Relaxed structures: P63/mmc LaSeF(0001) on P63/mmc MoTe2(0001)

6 cells of LaSeF(0001) on 8 of MoTe2(0001), with [01-10] along [11-20]; the film is strained by −2.6% and −2.6% in the plane and +1.9% along its normal. The learned potential PET-MAD placed the film on the substrate, for up to three pairs of terminations. DFT then relaxed up to 6 Å on each side of the interface, with the rest of the substrate held and the rest of the film rigid, and the same atoms of each slab alone.

The interface (30 F, 30 La, 32 Mo, 30 Se and 64 Te atoms), relaxed in r2SCAN+rVV10:
186
Lattice="7.0916 0 0 0 12.2831 0 0 0 64" pbc="T T F"
Te 1.768 1.024 7.148
Te 5.314 1.024 7.148
Te 3.541 4.094 7.148
Te 7.087 4.094 7.148
Te 1.768 7.165 7.148
Te 5.314 7.165 7.148
Te 3.541 10.236 7.148
Te 7.087 10.236 7.148
Mo 3.539 2.048 8.938
Mo 7.085 2.048 8.938
Mo 1.766 5.119 8.938
Mo 5.312 5.119 8.938
Mo 3.539 8.19 8.938
Mo 7.085 8.19 8.938
Mo 1.766 11.26 8.938
Mo 5.312 11.26 8.938
Te 1.767 1.024 10.732
Te 5.313 1.024 10.732
Te 3.54 4.094 10.732
Te 7.086 4.094 10.732
Te 1.767 7.165 10.732
Te 5.313 7.165 10.732
Te 3.54 10.236 10.732
Te 7.086 10.236 10.732
Te 0 2.047 14.21
Te 3.546 2.047 14.21
Te 1.773 5.118 14.21
Te 5.319 5.118 14.21
Te 0 8.189 14.21
Te 3.546 8.189 14.21
Te 1.773 11.259 14.21
Te 5.319 11.259 14.21
Mo 1.773 1.024 16.005
Mo 5.319 1.024 16.005
Mo 0 4.094 16.005
Mo 3.546 4.094 16.005
Mo 1.773 7.165 16.005
Mo 5.319 7.165 16.005
Mo 0 10.236 16.005
Mo 3.546 10.236 16.005
Te 0 2.047 17.8
Te 3.546 2.047 17.8
Te 1.773 5.118 17.8
Te 5.319 5.118 17.8
Te 0 8.189 17.8
Te 3.546 8.189 17.8
Te 1.773 11.259 17.8
Te 5.319 11.259 17.8
Te 1.773 1.024 21.329
Te 5.319 1.024 21.329
Te 0 4.094 21.329
Te 3.546 4.094 21.329
Te 1.773 7.165 21.329
Te 5.319 7.165 21.329
Te 0 10.236 21.329
Te 3.546 10.236 21.329
Mo 0 2.047 23.125
Mo 3.546 2.047 23.125
Mo 1.773 5.118 23.125
Mo 5.319 5.118 23.125
Mo 0 8.189 23.125
Mo 3.546 8.189 23.125
Mo 1.773 11.259 23.125
Mo 5.319 11.259 23.125
Te 1.773 1.024 24.92
Te 5.319 1.024 24.92
Te 0 4.094 24.92
Te 3.546 4.094 24.92
Te 1.773 7.165 24.92
Te 5.319 7.165 24.92
Te 0 10.236 24.92
Te 3.546 10.236 24.92
Te 1.761 5.076 28.349
Te 7.072 8.186 28.349
Te 3.529 2.014 28.415
Te 7.077 1.999 28.401
Te 5.318 5.089 28.37
Te 3.514 8.175 28.364
Te 1.763 11.249 28.399
Te 5.306 11.239 28.414
Mo 1.727 7.117 30.134
Mo 5.309 7.159 30.137
Mo 1.749 0.996 30.215
Mo 5.307 1.005 30.212
Mo 0.011 4.059 30.162
Mo 3.528 4.093 30.166
Mo 0.006 10.201 30.184
Mo 3.517 10.206 30.188
Te 5.336 5.119 31.918
Te 3.491 8.118 31.917
Te 7.07 2.04 32.004
Te 3.527 2.068 31.974
Te 1.76 5.101 31.968
Te 7.075 8.145 31.959
Te 1.764 11.224 32.004
Te 5.315 11.208 31.965
F 4.42 0.567 34.612
F 4.655 8.803 34.578
F 4.155 4.673 34.707
La 4.735 2.631 35.722
La 4.784 6.721 35.732
La 4.844 10.831 35.757
Se 6.207 0.61 37.35
Se 6.195 4.675 37.309
Se 2.576 2.622 37.425
Se 2.595 6.741 37.405
Se 6.206 8.757 37.379
Se 2.606 10.818 37.393
F 1.432 0.582 39.488
La 3.798 0.585 39.472
La 0.274 2.631 39.496
F 5.012 2.639 39.459
F 1.426 4.682 39.473
La 3.792 4.68 39.469
La 0.276 6.731 39.492
F 5.014 6.717 39.464
F 1.438 8.775 39.49
La 3.804 8.775 39.472
La 0.282 10.819 39.488
F 5.019 10.826 39.458
Se 6.176 0.585 41.574
Se 2.63 2.633 41.574
Se 6.176 4.68 41.574
Se 2.63 6.727 41.574
Se 6.176 8.774 41.574
Se 2.63 10.821 41.574
La 1.448 0.585 43.661
F 3.812 0.585 43.661
F 0.266 2.633 43.661
La 4.994 2.633 43.661
La 1.448 4.68 43.661
F 3.812 4.68 43.661
F 0.266 6.727 43.661
La 4.994 6.727 43.661
La 1.448 8.774 43.661
F 3.812 8.774 43.661
F 0.266 10.821 43.661
La 4.994 10.821 43.661
Se 6.176 0.585 45.748
Se 2.63 2.633 45.748
Se 6.176 4.68 45.748
Se 2.63 6.727 45.748
Se 6.176 8.774 45.748
Se 2.63 10.821 45.748
F 1.448 0.585 47.835
La 3.812 0.585 47.835
La 0.266 2.633 47.835
F 4.994 2.633 47.835
F 1.448 4.68 47.835
La 3.812 4.68 47.835
La 0.266 6.727 47.835
F 4.994 6.727 47.835
F 1.448 8.774 47.835
La 3.812 8.774 47.835
La 0.266 10.821 47.835
F 4.994 10.821 47.835
Se 6.176 0.585 49.922
Se 2.63 2.633 49.922
Se 6.176 4.68 49.922
Se 2.63 6.727 49.922
Se 6.176 8.774 49.922
Se 2.63 10.821 49.922
La 1.438 0.585 52.016
F 3.79 0.586 51.992
F 0.283 2.632 52.017
La 5.003 2.632 52.018
La 1.438 4.68 52.016
F 3.79 4.68 51.992
F 0.283 6.726 52.017
La 5.003 6.726 52.018
La 1.438 8.774 52.016
F 3.79 8.775 51.992
F 0.283 10.821 52.017
La 5.003 10.821 52.018
Se 6.202 0.583 54.073
Se 2.632 2.634 54.131
Se 6.202 4.678 54.073
Se 2.632 6.729 54.131
Se 6.202 8.772 54.073
Se 2.632 10.823 54.131
La 4.038 0.585 55.76
La 4.038 4.679 55.76
La 4.038 8.774 55.76
F 4.342 2.631 56.927
F 4.342 6.726 56.927
F 4.342 10.82 56.927

The strained slab of P63/mmc LaSeF(0001) alone (30 F, 30 La and 30 Se atoms), relaxed in r2SCAN+rVV10:
90
Lattice="7.0916 0 0 0 12.2831 0 0 0 35.84" pbc="T T F"
F 4.55 0.589 6.71
F 4.552 4.684 6.71
F 4.551 8.778 6.71
La 4.805 2.636 7.901
La 4.805 6.731 7.901
La 4.805 10.825 7.901
Se 6.199 0.589 9.53
Se 6.198 4.683 9.531
Se 6.199 8.777 9.531
Se 2.618 2.635 9.583
Se 2.617 6.729 9.583
Se 2.617 10.824 9.584
F 1.448 0.588 11.655
La 3.816 0.588 11.66
La 0.293 2.635 11.678
F 5.031 2.635 11.653
F 1.448 4.682 11.655
La 3.816 4.683 11.66
La 0.293 6.73 11.677
F 5.031 6.73 11.653
F 1.448 8.777 11.656
La 3.816 8.777 11.661
La 0.293 10.824 11.677
F 5.031 10.824 11.653
Se 6.195 0.589 13.752
Se 2.649 2.636 13.752
Se 6.195 4.683 13.752
Se 2.649 6.731 13.752
Se 6.195 8.778 13.752
Se 2.649 10.825 13.752
La 1.467 0.589 15.839
F 3.831 0.589 15.839
F 0.285 2.636 15.839
La 5.013 2.636 15.839
La 1.467 4.683 15.839
F 3.831 4.683 15.839
F 0.285 6.731 15.839
La 5.013 6.731 15.839
La 1.467 8.778 15.839
F 3.831 8.778 15.839
F 0.285 10.825 15.839
La 5.013 10.825 15.839
Se 6.195 0.589 17.925
Se 2.649 2.636 17.925
Se 6.195 4.683 17.925
Se 2.649 6.731 17.925
Se 6.195 8.778 17.925
Se 2.649 10.825 17.925
F 1.467 0.589 20.012
La 3.831 0.589 20.012
La 0.285 2.636 20.012
F 5.013 2.636 20.012
F 1.467 4.683 20.012
La 3.831 4.683 20.012
La 0.285 6.731 20.012
F 5.013 6.731 20.012
F 1.467 8.778 20.012
La 3.831 8.778 20.012
La 0.285 10.825 20.012
F 5.013 10.825 20.012
Se 6.195 0.589 22.099
Se 2.649 2.636 22.099
Se 6.195 4.683 22.099
Se 2.649 6.731 22.099
Se 6.195 8.778 22.099
Se 2.649 10.825 22.099
La 1.457 0.589 24.194
F 3.809 0.589 24.17
F 0.302 2.636 24.194
La 5.022 2.636 24.196
La 1.457 4.683 24.194
F 3.809 4.684 24.17
F 0.302 6.73 24.194
La 5.022 6.73 24.196
La 1.457 8.777 24.194
F 3.809 8.778 24.17
F 0.302 10.824 24.194
La 5.022 10.824 24.196
Se 6.221 0.587 26.251
Se 2.651 2.638 26.309
Se 6.221 4.681 26.251
Se 2.651 6.732 26.309
Se 6.221 8.776 26.251
Se 2.651 10.827 26.309
La 4.057 0.588 27.937
La 4.057 4.683 27.937
La 4.057 8.777 27.937
F 4.361 2.635 29.105
F 4.361 6.729 29.105
F 4.361 10.824 29.105

The interface (30 F, 30 La, 32 Mo, 30 Se and 64 Te atoms), relaxed in r2SCAN+rVV10:
186
Lattice="7.0916 0 0 0 12.2831 0 0 0 64" pbc="T T F"
Te 1.768 1.024 7.747
Te 5.314 1.024 7.747
Te 3.541 4.094 7.747
Te 7.087 4.094 7.747
Te 1.768 7.165 7.747
Te 5.314 7.165 7.747
Te 3.541 10.236 7.747
Te 7.087 10.236 7.747
Mo 3.539 2.048 9.537
Mo 7.085 2.048 9.537
Mo 1.766 5.119 9.537
Mo 5.312 5.119 9.537
Mo 3.539 8.19 9.537
Mo 7.085 8.19 9.537
Mo 1.766 11.26 9.537
Mo 5.312 11.26 9.537
Te 1.767 1.024 11.331
Te 5.313 1.024 11.331
Te 3.54 4.094 11.331
Te 7.086 4.094 11.331
Te 1.767 7.165 11.331
Te 5.313 7.165 11.331
Te 3.54 10.236 11.331
Te 7.086 10.236 11.331
Te 0 2.047 14.809
Te 3.546 2.047 14.809
Te 1.773 5.118 14.809
Te 5.319 5.118 14.809
Te 0 8.189 14.809
Te 3.546 8.189 14.809
Te 1.773 11.259 14.809
Te 5.319 11.259 14.809
Mo 1.773 1.024 16.604
Mo 5.319 1.024 16.604
Mo 0 4.094 16.604
Mo 3.546 4.094 16.604
Mo 1.773 7.165 16.604
Mo 5.319 7.165 16.604
Mo 0 10.236 16.604
Mo 3.546 10.236 16.604
Te 0 2.047 18.399
Te 3.546 2.047 18.399
Te 1.773 5.118 18.399
Te 5.319 5.118 18.399
Te 0 8.189 18.399
Te 3.546 8.189 18.399
Te 1.773 11.259 18.399
Te 5.319 11.259 18.399
Te 1.773 1.024 21.928
Te 5.319 1.024 21.928
Te 0 4.094 21.928
Te 3.546 4.094 21.928
Te 1.773 7.165 21.928
Te 5.319 7.165 21.928
Te 0 10.236 21.928
Te 3.546 10.236 21.928
Mo 0 2.047 23.724
Mo 3.546 2.047 23.724
Mo 1.773 5.118 23.724
Mo 5.319 5.118 23.724
Mo 0 8.189 23.724
Mo 3.546 8.189 23.724
Mo 1.773 11.259 23.724
Mo 5.319 11.259 23.724
Te 1.773 1.024 25.519
Te 5.319 1.024 25.519
Te 0 4.094 25.519
Te 3.546 4.094 25.519
Te 1.773 7.165 25.519
Te 5.319 7.165 25.519
Te 0 10.236 25.519
Te 3.546 10.236 25.519
Te 0.022 2.038 28.986
Te 3.563 2.044 28.992
Te 1.796 5.137 28.958
Te 5.346 5.136 28.975
Te 0.021 8.217 28.991
Te 3.563 8.214 28.998
Te 1.795 11.261 29.015
Te 5.34 11.268 29.024
Mo 1.788 1.028 30.794
Mo 5.341 1.048 30.8
Mo 0.043 4.095 30.752
Mo 3.555 4.112 30.754
Mo 1.785 7.167 30.772
Mo 5.344 7.189 30.776
Mo 0.028 10.244 30.813
Mo 3.562 10.247 30.817
Te 5.354 5.118 32.505
Te 0.027 2.075 32.585
Te 3.554 2.086 32.566
Te 1.794 5.124 32.567
Te 0.026 8.182 32.591
Te 3.554 8.174 32.574
Te 1.794 11.276 32.615
Te 5.343 11.285 32.592
Se 4.856 1.164 35.839
Se 4.853 9.365 35.83
Se 4.824 5.269 35.872
F 0.587 1.174 37.118
F 0.576 5.264 37.122
F 0.586 9.358 37.115
La 6.134 3.218 37.481
La 6.133 7.315 37.475
La 6.147 11.406 37.479
F 3.769 3.216 37.829
F 3.77 7.316 37.833
F 3.781 11.406 37.828
La 2.77 1.168 37.918
La 2.756 5.266 37.947
La 2.769 9.362 37.915
Se 5.138 1.171 39.806
Se 1.401 3.212 39.778
Se 5.137 5.265 39.813
Se 1.4 7.319 39.777
Se 5.138 9.36 39.805
Se 1.406 11.406 39.773
La 0.324 1.171 41.893
F 2.688 1.171 41.893
La 3.87 3.218 41.893
F 6.234 3.218 41.893
La 0.324 5.265 41.893
F 2.688 5.265 41.893
La 3.87 7.313 41.893
F 6.234 7.313 41.893
La 0.324 9.36 41.893
F 2.688 9.36 41.893
La 3.87 11.407 41.893
F 6.234 11.407 41.893
Se 5.052 1.171 43.98
Se 1.506 3.218 43.98
Se 5.052 5.265 43.98
Se 1.506 7.313 43.98
Se 5.052 9.36 43.98
Se 1.506 11.407 43.98
F 0.324 1.171 46.066
La 2.688 1.171 46.066
F 3.87 3.218 46.066
La 6.234 3.218 46.066
F 0.324 5.265 46.066
La 2.688 5.265 46.066
F 3.87 7.313 46.066
La 6.234 7.313 46.066
F 0.324 9.36 46.066
La 2.688 9.36 46.066
F 3.87 11.407 46.066
La 6.234 11.407 46.066
Se 5.052 1.171 48.153
Se 1.506 3.218 48.153
Se 5.052 5.265 48.153
Se 1.506 7.313 48.153
Se 5.052 9.36 48.153
Se 1.506 11.407 48.153
La 0.324 1.171 50.24
F 2.688 1.171 50.24
La 3.87 3.218 50.24
F 6.234 3.218 50.24
La 0.324 5.265 50.24
F 2.688 5.265 50.24
La 3.87 7.313 50.24
F 6.234 7.313 50.24
La 0.324 9.36 50.24
F 2.688 9.36 50.24
La 3.87 11.407 50.24
F 6.234 11.407 50.24
Se 4.952 1.171 52.342
Se 1.595 3.217 52.312
Se 4.952 5.266 52.342
Se 1.595 7.312 52.312
Se 4.952 9.36 52.342
Se 1.595 11.406 52.312
La 6.316 3.216 54.175
La 6.316 7.31 54.175
La 6.316 11.404 54.175
F 0.236 1.168 54.265
F 0.236 5.262 54.265
F 0.236 9.357 54.265
La 2.587 1.164 54.691
La 2.587 5.258 54.691
La 2.587 9.353 54.691
F 4.147 3.213 55.029
F 4.147 7.307 55.029
F 4.147 11.402 55.029
Se 1.282 3.213 56.296
Se 1.282 7.308 56.296
Se 1.282 11.402 56.296

The strained slab of P63/mmc LaSeF(0001) alone (30 F, 30 La and 30 Se atoms), relaxed in r2SCAN+rVV10:
90
Lattice="7.0916 0 0 0 12.2831 0 0 0 33.6" pbc="T T F"
Se 4.849 1.171 6.558
Se 4.85 5.266 6.558
Se 4.85 9.361 6.558
F 0.592 1.173 7.852
F 0.592 5.267 7.852
F 0.592 9.361 7.852
La 6.136 3.22 8.203
La 6.136 7.314 8.203
La 6.136 11.408 8.203
F 3.78 3.22 8.573
F 3.78 7.314 8.573
F 3.78 11.408 8.572
La 2.774 1.173 8.659
La 2.774 5.267 8.659
La 2.774 9.361 8.659
Se 5.144 1.173 10.541
Se 1.407 3.22 10.51
Se 5.144 5.268 10.541
Se 1.407 7.315 10.51
Se 5.144 9.362 10.541
Se 1.407 11.409 10.51
La 0.33 1.174 12.627
F 2.694 1.174 12.627
La 3.876 3.221 12.627
F 6.24 3.221 12.627
La 0.33 5.269 12.627
F 2.694 5.269 12.627
La 3.876 7.316 12.627
F 6.24 7.316 12.627
La 0.33 9.363 12.627
F 2.694 9.363 12.627
La 3.876 11.41 12.627
F 6.24 11.41 12.627
Se 5.058 1.174 14.714
Se 1.512 3.221 14.714
Se 5.058 5.269 14.714
Se 1.512 7.316 14.714
Se 5.058 9.363 14.714
Se 1.512 11.41 14.714
F 0.33 1.174 16.8
La 2.694 1.174 16.8
F 3.876 3.221 16.8
La 6.24 3.221 16.8
F 0.33 5.269 16.8
La 2.694 5.269 16.8
F 3.876 7.316 16.8
La 6.24 7.316 16.8
F 0.33 9.363 16.8
La 2.694 9.363 16.8
F 3.876 11.41 16.8
La 6.24 11.41 16.8
Se 5.058 1.174 18.887
Se 1.512 3.221 18.887
Se 5.058 5.269 18.887
Se 1.512 7.316 18.887
Se 5.058 9.363 18.887
Se 1.512 11.41 18.887
La 0.33 1.174 20.974
F 2.694 1.174 20.974
La 3.876 3.221 20.974
F 6.24 3.221 20.974
La 0.33 5.269 20.974
F 2.694 5.269 20.974
La 3.876 7.316 20.974
F 6.24 7.316 20.974
La 0.33 9.363 20.974
F 2.694 9.363 20.974
La 3.876 11.41 20.974
F 6.24 11.41 20.974
Se 1.601 3.221 23.046
Se 1.601 7.315 23.046
Se 1.601 11.409 23.046
Se 4.958 1.174 23.076
Se 4.958 5.269 23.076
Se 4.958 9.363 23.076
La 6.322 3.219 24.909
La 6.322 7.313 24.909
La 6.322 11.407 24.909
F 0.241 1.171 24.999
F 0.241 5.266 24.999
F 0.241 9.36 24.999
La 2.593 1.167 25.425
La 2.593 5.262 25.425
La 2.593 9.356 25.425
F 4.153 3.216 25.763
F 4.153 7.311 25.763
F 4.153 11.405 25.763
Se 1.288 3.217 27.03
Se 1.288 7.311 27.03
Se 1.288 11.405 27.03
